Relaxed crystal structures

NaMnO2 (C2/m), relaxed in HSE06:
{"group": "C2/m", "cell": {"a": 5.699, "b": 2.847, "c": 5.812, "beta": 113.57}, "sites": [["Mn", "2a", 0, 0, 0], ["Na", "2d", 0, 0.5, 0.5], ["O", "4i", 0.2967, 0, 0.796]]}

SrMn2O4 (P21/m), relaxed in r2SCAN+U:
{"group": "P2_1/m", "cell": {"a": 5.702, "b": 5.651, "c": 5.914, "beta": 102.17}, "sites": [["Sr", "2e", 0.2827, 0.25, 0.497], ["Mn", "2a", 0, 0, 0], ["Mn", "2e", 0.5259, 0.25, 0.0193], ["O", "4f", 0.4276, 0.9979, 0.1971], ["O", "2e", 0.9118, 0.25, 0.187], ["O", "2e", 0.086, 0.25, 0.8195]]}
